Relaxed structures from a DFT study of N at the asymmetric 52.2° grain boundary (3 -4 0)/(2 -11 10) (Σ75) in fcc Ir

They can include metastable forms and reference structures, such as a clean host or a free molecule. Learned potentials proposed many of the starting structures, and made any amorphous part.

A form of the boundary (Ir239N8), relaxed in r2SCAN:
247
Lattice="9.8028 0 -0.007 2.2622 11.3109 0.0033 3.5497 -0.0875 31.7457" pbc="T T T"
Ir 8.478 0.262 0.204
Ir 9.225 4.031 0.171
Ir 9.987 7.815 0.185
Ir 5.845 0.793 0.591
Ir 6.595 4.559 0.584
Ir 7.343 8.334 0.574
Ir 4.715 8.858 0.948
Ir 3.203 1.318 0.953
Ir 3.957 5.094 0.968
Ir 1.313 5.603 1.332
Ir 2.07 9.402 1.344
Ir 0.565 1.849 1.35
Ir 7.726 2.37 1.749
Ir 8.487 6.145 1.716
Ir 9.233 9.918 1.73
Ir 5.08 2.9 2.119
Ir 5.833 6.67 2.113
Ir 6.594 10.455 2.112
Ir 2.453 3.447 2.496
Ir 3.201 7.212 2.49
Ir 3.95 10.956 2.471
Ir 10.38 7.732 2.848
Ir 8.859 0.189 2.905
Ir 9.609 3.957 2.865
Ir 6.236 0.719 3.328
Ir 6.968 4.492 3.259
Ir 7.734 8.226 3.261
Ir 5.086 8.791 3.624
Ir 3.619 1.242 3.65
Ir 4.332 5.042 3.664
Ir 0.901 1.79 3.981
Ir 1.681 5.535 4.016
Ir 2.484 9.316 4.041
Ir 8.881 6.075 4.399
Ir 9.613 9.738 4.366
Ir 8.096 2.296 4.456
Ir 5.454 2.899 4.807
Ir 6.24 6.591 4.804
Ir 7.029 10.309 4.782
Ir 3.575 7.11 5.215
Ir 2.715 3.521 5.313
Ir 4.417 11.005 5.345
N 2.972 1.532 5.489
Ir 9.948 3.876 5.519
Ir 10.83 7.619 5.525
Ir 9.471 0.303 5.779
N 9.928 10.854 5.914
Ir 7.347 4.479 6.008
Ir 8.177 8.205 6.023
Ir 6.215 0.84 6.158
Ir 5.509 8.616 6.229
Ir 4.72 4.952 6.357
Ir 2.768 9.261 6.663
Ir 4.057 2.104 7.041
Ir 9.42 5.949 7.023
Ir 8.461 2.308 7.108
Ir 2.32 5.806 7.252
Ir 6.443 10.746 7.276
Ir 6.715 6.604 7.423
N 7.209 3.683 7.841
Ir 11.003 3.473 7.882
Ir 10.12 10.97 7.863
Ir 1.538 0.12 8.005
Ir 10.375 8.283 7.967
N 2.327 1.916 8.101
Ir 4.405 8.888 8.551
Ir 5.418 3.581 8.691
Ir 4.603 6.201 8.663
Ir 5.604 0.887 8.867
Ir 8.179 9.461 8.86
Ir 8.778 4.096 9.129
Ir 8.537 6.808 9.241
Ir 9.302 1.348 9.369
Ir 11.945 9.958 9.454
Ir 12.264 7.294 9.588
Ir 2.828 4.656 9.719
Ir 3.311 1.988 9.837
Ir 5.927 10.571 9.938
Ir 6.277 7.853 10.067
Ir 6.653 5.258 10.305
Ir 7.054 2.509 10.459
Ir 9.695 11.104 10.495
Ir 10.048 8.427 10.647
Ir 10.785 3.07 10.802
Ir 10.404 5.721 10.752
Ir 1.394 0.37 10.954
Ir 4.061 8.992 11.143
Ir 4.364 6.295 11.295
Ir 4.768 3.62 11.374
Ir 5.158 0.917 11.506
Ir 7.78 9.544 11.619
Ir 8.192 6.857 11.837
Ir 8.54 4.17 11.909
Ir 8.929 1.454 12.02
Ir 11.574 10.089 12.161
Ir 11.933 7.402 12.291
Ir 2.512 4.708 12.404
Ir 2.886 2.02 12.513
Ir 5.52 10.641 12.667
Ir 5.903 7.957 12.82
Ir 6.277 5.274 12.954
Ir 6.653 2.576 13.072
Ir 9.299 11.197 13.207
Ir 9.675 8.521 13.325
Ir 10.435 3.124 13.545
Ir 10.057 5.818 13.454
Ir 10.823 0.445 13.694
Ir 3.644 9.064 13.838
Ir 4.011 6.375 13.967
Ir 4.4 3.681 14.076
Ir 4.77 0.991 14.199
Ir 7.42 9.617 14.326
Ir 7.795 6.936 14.491
Ir 8.176 4.239 14.577
Ir 8.549 1.543 14.715
Ir 11.196 10.172 14.842
Ir 11.57 7.488 14.979
Ir 11.946 4.789 15.09
Ir 2.521 2.1 15.218
Ir 5.157 10.72 15.365
Ir 5.531 8.033 15.498
Ir 5.907 5.344 15.624
Ir 6.289 2.649 15.733
Ir 6.665 -0.037 15.874
Ir 9.326 8.574 16.009
Ir 9.707 5.88 16.118
Ir 10.084 3.19 16.244
Ir 10.458 0.503 16.377
Ir 13.094 9.123 16.524
Ir 3.669 6.434 16.652
Ir 4.045 3.736 16.763
Ir 4.419 1.051 16.9
Ir 7.065 9.68 17.027
Ir 7.438 6.985 17.165
Ir 7.82 4.287 17.251
Ir 8.194 1.606 17.416
Ir 10.845 10.232 17.543
Ir 11.215 7.542 17.666
Ir 11.604 4.849 17.775
Ir 11.971 2.16 17.904
Ir 4.792 10.779 18.048
Ir 5.179 8.1 18.197
Ir 5.558 5.405 18.288
Ir 5.94 2.703 18.417
Ir 6.316 0.026 18.535
Ir 8.961 8.647 18.67
Ir 9.338 5.949 18.788
Ir 9.711 3.267 18.922
Ir 10.095 0.582 19.075
Ir 12.729 9.204 19.229
Ir 13.103 6.516 19.338
Ir 3.682 3.821 19.451
Ir 4.041 1.135 19.581
Ir 6.686 9.769 19.722
Ir 7.075 7.054 19.833
Ir 7.423 4.367 19.905
Ir 7.835 1.679 20.123
Ir 10.457 10.307 20.236
Ir 11.251 4.929 20.447
Ir 10.847 7.603 20.368
Ir 11.554 2.232 20.599
Ir 14.22 10.853 20.788
Ir 4.83 8.153 20.94
Ir 5.211 5.503 20.99
Ir 5.567 2.796 21.095
Ir 5.92 0.119 21.247
Ir 8.561 8.714 21.283
Ir 8.961 5.965 21.437
Ir 9.338 3.37 21.675
Ir 9.687 0.653 21.804
Ir 12.303 9.235 21.905
Ir 12.786 6.568 22.023
Ir 3.351 3.93 22.154
Ir 3.669 1.266 22.288
Ir 6.313 9.875 22.373
Ir 7.078 4.415 22.501
Ir 6.837 7.127 22.613
Ir 7.436 1.763 22.882
Ir 10.011 10.337 22.875
Ir 11.012 5.022 23.079
Ir 10.197 7.642 23.051
Ir 11.209 2.336 23.191
N 13.287 9.307 23.641
Ir 14.077 11.104 23.737
Ir 5.239 2.941 23.775
Ir 5.495 0.253 23.879
N 8.406 7.54 23.901
Ir 4.612 7.75 23.86
Ir 8.899 4.62 24.319
Ir 9.171 0.477 24.466
Ir 13.294 5.417 24.49
Ir 7.154 8.915 24.634
Ir 6.194 5.275 24.719
Ir 11.558 9.12 24.701
Ir 12.847 1.962 25.079
Ir 10.895 6.271 25.385
Ir 10.105 2.607 25.513
Ir 9.399 10.384 25.584
Ir 7.438 3.018 25.719
Ir 8.268 6.745 25.734
N 5.687 0.37 25.828
Ir 6.144 10.921 25.963
Ir 4.785 3.605 26.217
Ir 5.667 7.347 26.223
N 12.642 9.691 26.253
Ir 11.197 0.219 26.397
Ir 12.899 7.702 26.429
Ir 12.04 4.114 26.527
Ir 9.375 4.632 26.938
Ir 10.161 8.325 26.935
Ir 8.585 0.914 26.96
Ir 6.734 5.149 27.343
Ir 7.519 8.928 27.286
Ir 6.001 1.485 27.376
Ir 13.13 1.907 27.701
Ir 13.934 5.689 27.726
Ir 14.714 9.433 27.761
Ir 10.529 2.432 28.118
Ir 11.282 6.181 28.078
Ir 11.995 9.982 28.092
Ir 9.379 10.505 28.414
Ir 7.88 2.998 28.481
Ir 8.647 6.732 28.484
Ir 6.756 11.034 28.837
Ir 5.235 3.491 28.894
Ir 6.005 7.266 28.877
Ir 13.162 7.777 29.246
Ir 11.665 0.267 29.271
Ir 12.414 4.012 29.252
Ir 9.021 0.768 29.63
Ir 9.781 4.553 29.629
Ir 10.534 8.323 29.623
Ir 6.381 1.306 30.012
Ir 7.128 5.078 30.026
Ir 7.889 8.854 29.993
Ir 13.545 1.822 30.398
Ir 14.302 5.621 30.41
Ir 15.049 9.375 30.392
Ir 10.9 2.366 30.794
Ir 11.658 6.129 30.774
Ir 12.411 9.906 30.789
Ir 8.272 2.889 31.168
Ir 9.019 6.664 31.158
Ir 9.77 10.43 31.151
Ir 7.137 10.961 31.538
Ir 5.627 3.408 31.557
Ir 6.39 7.192 31.571

A form of the boundary (Ir239N8), relaxed in r2SCAN:
247
Lattice="9.8028 0 0.0073 2.2622 11.3109 -0.0039 3.508 0.0623 31.7995" pbc="T T T"
Ir 8.48 0.261 0.191
Ir 9.229 4.036 0.17
Ir 9.991 7.808 0.164
Ir 5.839 0.792 0.592
Ir 6.596 4.573 0.593
Ir 7.342 8.325 0.581
Ir 3.203 1.326 0.935
Ir 4.708 8.846 0.945
Ir 3.954 5.093 0.985
Ir 1.309 5.616 1.337
Ir 2.066 9.388 1.333
Ir 0.563 1.853 1.356
Ir 7.727 2.373 1.743
Ir 8.491 6.159 1.719
Ir 9.231 9.916 1.754
Ir 5.078 2.904 2.109
Ir 5.851 6.675 2.14
Ir 6.579 10.443 2.109
Ir 2.448 3.44 2.522
Ir 3.2 7.205 2.522
Ir 3.933 10.963 2.479
Ir 10.378 7.737 2.846
Ir 8.858 0.178 2.86
Ir 9.614 3.966 2.865
Ir 6.244 0.717 3.298
Ir 6.991 4.492 3.26
Ir 7.755 8.239 3.282
Ir 3.607 1.225 3.63
Ir 5.07 8.794 3.606
Ir 4.338 5.041 3.694
Ir 0.852 1.743 3.984
Ir 2.456 9.345 4.004
Ir 1.69 5.54 4.053
Ir 8.9 6.046 4.445
Ir 8.091 2.228 4.466
Ir 9.635 9.891 4.468
Ir 5.496 2.864 4.764
Ir 6.289 6.581 4.819
Ir 7.022 10.297 4.76
Ir 3.522 7.087 5.276
Ir 2.76 3.477 5.351
Ir 10.766 7.774 5.438
Ir 4.325 11.12 5.392
N 3.061 1.503 5.508
Ir 9.953 3.775 5.493
Ir 6.399 0.666 5.924
Ir 7.362 4.353 5.939
Ir 8.167 8.233 6.037
Ir 5.522 8.636 6.214
Ir 4.81 4.909 6.373
Ir 12.043 9.969 6.537
Ir 9.581 1.354 6.551
N 3.615 8.522 6.715
Ir 4.256 1.967 6.953
N 10.857 6.789 7.119
Ir 9.291 5.629 7.175
Ir 2.474 5.514 7.309
Ir 6.572 10.677 7.271
Ir 6.786 6.469 7.406
Ir 7.423 2.468 7.731
Ir 10.1 11.128 7.839
Ir 11.019 3.302 7.869
Ir 10.358 8.442 8.05
Ir 1.684 0.144 8.1
N 2.568 1.905 8.116
Ir 4.358 8.857 8.542
Ir 4.645 6.213 8.707
Ir 5.205 3.604 8.767
Ir 5.578 0.924 8.922
Ir 8.178 9.544 8.979
Ir 9.356 1.477 9.257
Ir 8.927 4.145 9.274
Ir 8.537 6.932 9.272
Ir 11.938 10.046 9.498
Ir 12.288 7.345 9.645
Ir 2.822 4.681 9.766
Ir 3.31 2.045 9.939
Ir 5.915 10.61 9.943
Ir 6.252 7.919 10.105
Ir 6.681 5.287 10.214
Ir 7.076 2.6 10.374
Ir 9.715 11.175 10.524
Ir 10.061 8.496 10.681
Ir 10.419 5.807 10.8
Ir 10.794 3.116 10.88
Ir 1.388 0.43 10.961
Ir 4.032 9.05 11.156
Ir 4.381 6.352 11.332
Ir 4.78 3.678 11.408
Ir 5.163 0.979 11.546
Ir 7.783 9.603 11.662
Ir 8.171 6.915 11.846
Ir 8.535 4.23 11.928
Ir 8.921 1.523 12.026
Ir 11.579 10.159 12.195
Ir 11.945 7.468 12.335
Ir 2.517 4.77 12.446
Ir 2.885 2.085 12.567
Ir 5.521 10.7 12.686
Ir 5.904 8.017 12.831
Ir 6.288 5.328 12.963
Ir 6.659 2.637 13.076
Ir 9.303 11.26 13.205
Ir 9.677 8.578 13.355
Ir 10.055 5.874 13.487
Ir 10.44 3.187 13.583
Ir 10.822 0.509 13.713
Ir 3.65 9.132 13.866
Ir 4.021 6.435 13.992
Ir 4.407 3.741 14.11
Ir 4.787 1.049 14.228
Ir 7.418 9.677 14.362
Ir 7.798 6.996 14.507
Ir 8.174 4.292 14.609
Ir 8.551 1.604 14.732
Ir 11.197 10.232 14.868
Ir 11.572 7.546 14.999
Ir 11.948 4.848 15.131
Ir 2.523 2.159 15.258
Ir 5.161 10.785 15.391
Ir 5.539 8.095 15.521
Ir 5.913 5.399 15.645
Ir 6.294 2.708 15.769
Ir 8.929 11.334 15.902
Ir 9.279 8.665 16.034
Ir 9.66 5.974 16.158
Ir 10.034 3.278 16.282
Ir 10.412 0.589 16.412
Ir 13.05 9.214 16.545
Ir 3.625 6.525 16.672
Ir 4 3.827 16.804
Ir 4.376 1.141 16.935
Ir 7.022 9.77 17.071
Ir 7.399 7.081 17.194
Ir 7.775 4.378 17.296
Ir 8.155 1.696 17.441
Ir 10.786 10.325 17.575
Ir 11.166 7.633 17.693
Ir 11.552 4.938 17.811
Ir 11.923 2.241 17.937
Ir 4.751 10.864 18.09
Ir 5.133 8.187 18.219
Ir 5.518 5.499 18.316
Ir 5.896 2.795 18.448
Ir 6.27 0.113 18.598
Ir 8.914 8.736 18.727
Ir 9.285 6.045 18.84
Ir 9.669 3.356 18.972
Ir 10.052 0.673 19.117
Ir 12.688 9.289 19.236
Ir 13.056 6.603 19.357
Ir 3.628 3.905 19.468
Ir 3.994 1.214 19.608
Ir 6.652 9.851 19.777
Ir 7.038 7.143 19.875
Ir 7.402 4.459 19.957
Ir 7.79 1.77 20.141
Ir 10.41 10.394 20.257
Ir 10.793 7.696 20.395
Ir 11.192 5.021 20.471
Ir 11.541 2.323 20.647
Ir 14.185 10.944 20.842
Ir 4.779 8.257 20.923
Ir 5.154 5.567 21.003
Ir 5.512 2.877 21.122
Ir 5.858 0.199 21.279
Ir 8.497 8.773 21.429
Ir 8.892 6.086 21.589
Ir 9.321 3.454 21.698
Ir 9.658 0.763 21.86
Ir 12.263 9.328 21.864
Ir 12.751 6.692 22.037
Ir 3.285 4.028 22.158
Ir 3.635 1.327 22.305
Ir 7.036 4.441 22.531
Ir 6.646 7.228 22.529
Ir 6.217 9.896 22.546
Ir 7.395 1.83 22.824
Ir 9.995 10.449 22.881
Ir 10.368 7.769 23.036
Ir 10.928 5.16 23.096
Ir 11.215 2.516 23.261
N 13.005 9.468 23.687
Ir 13.889 11.23 23.703
Ir 5.215 2.931 23.753
Ir 4.554 8.072 23.934
Ir 5.473 0.246 23.964
Ir 8.15 8.905 24.072
Ir 8.787 4.905 24.397
Ir 9.001 0.696 24.532
Ir 13.099 5.859 24.494
Ir 6.282 5.744 24.628
N 4.716 4.584 24.684
Ir 11.317 9.407 24.85
N 11.958 2.851 25.088
Ir 3.53 1.404 25.266
Ir 5.992 10.019 25.252
Ir 10.763 6.464 25.43
Ir 10.051 2.737 25.589
Ir 7.406 3.14 25.766
Ir 8.211 7.02 25.864
Ir 9.174 10.707 25.879
Ir 5.62 7.598 26.31
N 12.512 9.87 26.295
Ir 11.248 0.253 26.411
Ir 4.807 3.599 26.365
Ir 12.051 4.286 26.527
Ir 12.813 7.896 26.452
Ir 8.551 1.076 27.043
Ir 9.284 4.793 26.984
Ir 10.077 8.509 27.039
Ir 5.938 1.482 27.335
Ir 7.482 9.145 27.337
Ir 6.673 5.327 27.358
Ir 13.883 5.833 27.75
Ir 13.117 2.028 27.799
Ir 14.721 9.63 27.819
Ir 11.235 6.333 28.109
Ir 10.503 2.579 28.197
Ir 11.966 10.149 28.173
Ir 7.818 3.135 28.521
Ir 8.582 6.881 28.543
Ir 9.329 10.656 28.505
Ir 5.959 7.407 28.938
Ir 6.715 11.195 28.943
Ir 5.195 3.636 28.957
Ir 11.64 0.41 29.324
Ir 12.373 4.168 29.281
Ir 13.124 7.933 29.281
Ir 8.994 0.93 29.694
Ir 9.722 4.698 29.663
Ir 10.495 8.469 29.694
Ir 6.342 1.457 30.049
Ir 7.082 5.214 30.084
Ir 7.846 9 30.06
Ir 15.01 9.52 30.447
Ir 13.507 1.985 30.47
Ir 14.264 5.757 30.466
Ir 11.618 6.28 30.818
Ir 10.865 2.527 30.858
Ir 12.37 10.047 30.868
Ir 8.231 3.048 31.222
Ir 8.977 6.8 31.21
Ir 9.734 10.581 31.211
Ir 5.582 3.565 31.639
Ir 6.344 7.337 31.633
Ir 7.093 11.112 31.612

The guest in the perfect crystal (Ir144N), relaxed in r2SCAN:
145
Lattice="14.1274 0 0 0.2616 14.1249 0 6.5404 -7.186 10.255" pbc="T T T"
Ir 14.127 0.001 0.002
Ir 9.157 12.654 0.146
Ir 11.772 13.389 0.074
Ir 6.543 11.92 0.216
Ir 3.924 11.183 0.287
Ir 12.823 9.713 0.431
Ir 1.309 10.448 0.36
Ir 10.206 8.974 0.493
Ir 7.595 8.245 0.572
Ir 2.356 6.775 0.721
Ir 4.988 7.547 0.665
Ir 13.832 6.057 0.808
Ir 8.637 4.553 0.928
Ir 11.238 5.292 0.858
Ir 6.028 3.814 1.006
Ir 14.9 2.335 1.148
Ir 12.287 1.604 1.214
Ir 9.68 0.868 1.284
Ir 3.438 2.964 1.276
Ir 4.447 -0.609 1.427
Ir 7.068 0.128 1.362
Ir 2.091 12.777 1.503
Ir 10.99 11.314 1.643
Ir 13.604 12.049 1.568
Ir 8.372 10.58 1.712
Ir 5.762 9.857 1.789
Ir 14.646 8.369 1.929
Ir 3.143 9.11 1.857
Ir 12.022 7.642 1.999
Ir 6.805 6.159 2.142
Ir 9.419 6.897 2.067
Ir 4.191 5.427 2.22
Ir 15.692 4.687 2.291
Ir 10.46 3.21 2.425
Ir 13.078 3.946 2.355
Ir 7.852 2.468 2.501
Ir 5.266 1.71 2.597
Ir 14.125 0.257 2.713
Ir 2.6 0.958 2.667
Ir 11.513 -0.474 2.781
Ir 6.282 -1.939 2.93
Ir 8.896 -1.209 2.854
Ir 3.925 11.441 2.995
Ir 12.822 9.97 3.135
Ir 15.437 10.704 3.066
Ir 10.196 9.238 3.193
Ir 7.587 8.499 3.277
Ir 2.358 7.024 3.421
Ir 4.974 7.768 3.353
Ir 13.863 6.292 3.491
Ir 8.634 4.812 3.633
Ir 11.248 5.548 3.56
Ir 6.022 4.078 3.707
Ir 14.907 2.604 3.849
Ir 3.405 3.345 3.827
Ir 12.295 1.865 3.918
Ir 9.68 1.128 3.989
Ir 4.447 -0.35 4.141
Ir 7.076 0.385 4.073
Ir 15.953 -1.092 4.216
Ir 10.728 -2.554 4.339
Ir 13.342 -1.815 4.274
Ir 8.371 10.837 4.413
Ir 5.754 10.101 4.489
Ir 14.654 8.627 4.629
Ir 17.268 9.363 4.562
Ir 12.038 7.887 4.693
Ir 6.802 6.418 4.843
Ir 9.416 7.148 4.764
Ir 4.188 5.681 4.925
Ir 15.707 4.938 4.989
Ir 10.466 3.47 5.127
Ir 13.086 4.218 5.051
Ir 7.85 2.724 5.201
Ir 16.734 1.265 5.349
Ir 5.238 1.996 5.282
Ir 14.128 0.526 5.416
Ir 11.516 -0.204 5.482
Ir 6.274 -1.684 5.627
Ir 8.903 -0.953 5.566
Ir 17.786 -2.424 5.701
Ir 12.562 -3.895 5.838
Ir 15.172 -3.167 5.776
Ir 10.204 9.489 5.863
Ir 7.583 8.756 5.981
Ir 16.483 7.284 6.127
Ir 4.97 8.018 6.055
Ir 13.879 6.537 6.187
Ir 8.629 5.059 6.329
Ir 11.251 5.803 6.261
Ir 6.021 4.339 6.413
Ir 17.53 3.601 6.5
Ir 12.304 2.145 6.613
Ir 14.911 2.869 6.554
Ir 9.685 1.398 6.692
Ir 18.562 -0.073 6.833
Ir 7.061 0.659 6.767
Ir 15.958 -0.816 6.906
Ir 10.732 -2.289 7.042
Ir 13.346 -1.554 6.978
Ir 8.105 -3.028 7.113
Ir 5.492 -3.765 7.192
Ir 17.002 -4.503 7.267
Ir 14.653 8.88 7.333
Ir 12.069 8.12 7.386
Ir 6.8 6.671 7.548
Ir 9.401 7.369 7.455
Ir 18.315 5.941 7.623
Ir 15.698 5.205 7.694
Ir 10.467 3.733 7.834
Ir 13.082 4.47 7.761
Ir 7.851 2.997 7.907
Ir 16.746 1.528 8.049
Ir 19.361 2.265 7.981
Ir 14.137 0.796 8.118
Ir 11.528 0.093 8.162
Ir 6.246 -1.398 8.304
Ir 8.896 -0.674 8.259
Ir 9.978 -4.521 8.44
Ir 17.78 -2.158 8.401
Ir 12.569 -3.635 8.542
Ir 15.177 -2.894 8.476
Ir 7.313 -5.115 8.686
Ir 18.827 -5.844 8.762
Ir 16.482 7.545 8.835
Ir 13.87 6.804 8.902
Ir 8.631 5.329 9.041
Ir 11.249 6.069 8.974
Ir 20.144 4.6 9.12
Ir 17.53 3.866 9.199
Ir 12.302 2.405 9.33
Ir 14.915 3.133 9.26
Ir 9.68 1.661 9.403
Ir 18.578 0.194 9.542
Ir 7.068 0.924 9.474
Ir 15.973 -0.546 9.615
Ir 10.878 -1.842 9.741
Ir 13.394 -1.277 9.686
Ir 7.885 -2.686 9.822
Ir 19.57 -3.517 9.903
N 9.68 -3.315 9.884
Ir 14.377 -4.978 10.045
Ir 16.986 -4.244 9.973
Ir 11.778 -5.724 10.117
Ir 9.153 -6.463 10.187

The guest in the perfect crystal (Ir144N), relaxed in r2SCAN:
145
Lattice="14.1274 0 0 0.2616 14.1249 0 6.5404 -7.186 10.255" pbc="T T T"
Ir 14.36 14.095 0.001
Ir 9.155 12.653 0.144
Ir 11.763 13.388 0.071
Ir 6.544 11.912 0.214
Ir 3.925 11.175 0.286
Ir 12.818 9.711 0.426
Ir 1.305 10.44 0.355
Ir 10.202 8.974 0.495
Ir 4.975 7.509 0.643
Ir 7.589 8.238 0.565
Ir 2.359 6.78 0.717
Ir 13.858 6.041 0.788
Ir 8.633 4.556 0.926
Ir 11.246 5.3 0.855
Ir 6.035 3.822 0.997
Ir 3.483 3.112 1.147
Ir 12.278 1.603 1.213
Ir 14.831 2.331 1.223
Ir 9.68 0.871 1.285
Ir 4.454 -0.614 1.432
Ir 7.065 0.129 1.356
Ir 2.089 12.772 1.503
Ir 10.985 11.312 1.638
Ir 13.599 12.042 1.57
Ir 8.372 10.575 1.709
Ir 5.756 9.84 1.78
Ir 14.65 8.374 1.926
Ir 3.139 9.104 1.85
Ir 12.034 7.635 1.99
Ir 6.809 6.165 2.135
Ir 9.419 6.897 2.062
Ir 4.194 5.435 2.215
Ir 15.691 4.713 2.31
Ir 10.459 3.215 2.422
Ir 13.069 3.96 2.357
Ir 7.855 2.474 2.494
Ir 5.244 1.733 2.574
Ir 14.117 0.255 2.715
Ir 2.62 0.983 2.668
Ir 8.893 -1.208 2.848
Ir 11.504 -0.474 2.779
Ir 6.277 -1.945 2.918
Ir 3.924 11.442 2.996
Ir 12.819 9.971 3.133
Ir 15.436 10.707 3.06
Ir 10.203 9.237 3.206
Ir 4.972 7.761 3.347
Ir 7.584 8.5 3.276
Ir 2.357 7.033 3.422
Ir 13.863 6.295 3.493
Ir 8.633 4.817 3.63
Ir 11.25 5.553 3.559
Ir 6.023 4.08 3.707
Ir 3.404 3.343 3.787
Ir 12.289 1.873 3.919
Ir 14.908 2.608 3.859
Ir 9.679 1.134 3.989
Ir 4.449 -0.343 4.134
Ir 7.064 0.398 4.058
Ir 15.953 -1.081 4.204
Ir 10.729 -2.549 4.337
Ir 13.341 -1.812 4.271
Ir 8.372 10.839 4.407
Ir 5.753 10.108 4.48
Ir 14.65 8.627 4.63
Ir 3.138 9.366 4.556
Ir 12.037 7.89 4.694
Ir 6.801 6.416 4.836
Ir 9.416 7.157 4.763
Ir 4.186 5.686 4.918
Ir 15.699 4.945 4.991
Ir 10.465 3.475 5.124
Ir 13.078 4.212 5.06
Ir 7.849 2.736 5.198
Ir 16.742 1.264 5.347
Ir 5.234 1.995 5.273
Ir 14.124 0.526 5.417
Ir 11.512 -0.21 5.483
Ir 6.276 -1.679 5.619
Ir 8.9 -0.941 5.55
Ir 3.662 -2.421 5.696
Ir 12.563 -3.895 5.835
Ir 15.174 -3.156 5.765
Ir 10.207 9.494 5.894
Ir 4.964 8.022 6.046
Ir 7.583 8.76 5.966
Ir 16.481 7.286 6.123
Ir 13.865 6.549 6.195
Ir 8.63 5.07 6.332
Ir 11.252 5.808 6.261
Ir 6.016 4.342 6.407
Ir 14.912 2.866 6.548
Ir 17.53 3.603 6.477
Ir 12.296 2.132 6.621
Ir 9.679 1.395 6.694
Ir 4.449 -0.077 6.836
Ir 7.063 0.66 6.758
Ir 15.96 -0.814 6.906
Ir 10.736 -2.278 7.039
Ir 13.349 -1.548 6.975
Ir 8.105 -3.005 7.086
Ir 5.481 -3.755 7.18
Ir 16.998 -4.496 7.26
Ir 14.655 8.887 7.332
Ir 9.423 7.39 7.444
Ir 12.046 8.143 7.396
Ir 6.794 6.668 7.539
Ir 18.306 5.938 7.619
Ir 15.696 5.205 7.691
Ir 10.465 3.728 7.828
Ir 13.081 4.468 7.764
Ir 7.849 2.998 7.904
Ir 16.743 1.527 8.044
Ir 5.231 2.263 7.974
Ir 14.13 0.791 8.116
Ir 11.516 0.061 8.183
Ir 6.271 -1.408 8.322
Ir 8.899 -0.67 8.251
Ir 17.788 -2.151 8.397
Ir 10.023 -4.354 8.531
Ir 12.575 -3.626 8.541
Ir 15.173 -2.893 8.469
Ir 7.243 -5.134 8.607
Ir 18.819 -5.844 8.757
Ir 16.481 7.547 8.828
Ir 13.869 6.802 8.899
Ir 8.629 5.323 9.037
Ir 11.256 6.062 8.966
Ir 20.14 4.594 9.111
Ir 17.525 3.865 9.189
Ir 12.297 2.392 9.328
Ir 14.913 3.129 9.259
Ir 9.682 1.663 9.399
Ir 18.571 0.19 9.54
Ir 7.062 0.928 9.468
Ir 15.959 -0.551 9.61
Ir 13.351 -1.286 9.683
Ir 8.079 -2.649 9.817
Ir 10.755 -1.992 9.753
Ir 19.582 -3.485 9.896
Ir 14.397 -4.973 10.041
N 8.633 -4.605 10.004
Ir 16.997 -4.235 9.968
Ir 11.812 -5.724 10.113
Ir 9.187 -6.56 10.192
